Relaxed point defects in Ga2C3N6 (R-3c)

Each is one defect in a periodic cell, named by the atoms that it adds and removes. Nearby atoms may have rearranged, and its site needn't be the most stable one. Unless it was free, the lattice is the bulk crystal's, which may come from another functional.

Ga in place of one N atom (C18Ga13N35, charge -1, atomic moments summing to 0.6 μB), loosely relaxed in r2SCAN:
66
Lattice="-8.3836 -4.8403 0 -8.3836 4.8403 0 -2.7945 -1.6134 -9.2624" pbc="T T T"
Ga -16.778 -3.175 -9.219
Ga -11.202 -3.242 -9.188
Ga -5.655 -3.238 -9.168
N -10.122 -4.611 -8.286
N -16.155 -1.571 -8.241
N -10.097 1.358 -8.187
N -12.925 -3.476 -8.11
N -7.377 -3.404 -8.132
N -10.595 -1.616 -8.126
N -5.035 -1.609 -8.056
N -13.002 0.205 -8.076
N -7.326 0.301 -8.124
C -10.382 -4.879 -7.092
C -15.727 -1.581 -7.076
C -10.39 1.442 -6.998
C -13.049 -3.411 -6.897
C -7.512 -3.265 -6.938
C -4.867 -1.583 -6.85
C -10.285 -1.537 -6.942
C -12.938 -0.085 -6.9
C -7.361 0.08 -6.924
N -10.652 -5.033 -5.94
N -15.394 -1.577 -5.925
N -10.037 -1.393 -5.76
N -10.762 1.465 -5.845
N -13.21 -3.365 -5.689
N -7.66 -3.122 -5.729
N -12.788 -0.405 -5.728
N -7.328 -0.142 -5.724
N -4.734 -1.526 -5.633
Ga -2.973 -1.693 -4.763
Ga -13.849 -1.711 -4.714
Ga -8.368 -1.494 -4.669
Ga -8.01 -4.542 -4.471
Ga -11.196 -0.043 -4.546
Ga -5.585 0.008 -4.521
Ga -9.188 3.247 -3.929
N -14.648 -0.128 -3.629
N -12.107 -1.538 -3.526
N -6.703 -1.26 -3.508
N -9.456 -0.153 -3.53
N -6.218 1.665 -3.506
N -8.843 -3.048 -3.413
N -3.932 -0.287 -3.43
N -11.95 1.444 -3.444
C -14.618 -0.042 -2.407
C -9.219 -3.02 -2.257
C -12.166 -1.701 -2.318
C -6.654 -1.532 -2.315
C -9.264 -0.026 -2.324
C -12.118 1.645 -2.261
C -6.467 1.745 -2.308
C -3.708 -0.113 -2.248
C -9.259 3.339 -2.061
N -14.617 0.02 -1.192
N -9.519 -2.933 -1.078
N -12.282 -1.886 -1.115
N -6.677 -1.805 -1.135
N -9.032 0.033 -1.129
N -3.455 0.006 -1.053
N -12.306 1.922 -1.075
N -6.669 1.861 -1.113
N -9.482 3.013 -0.918
Ga -5.645 -3.225 -0.035
Ga -8.381 1.599 0.001
Ga -2.831 1.609 -0.027
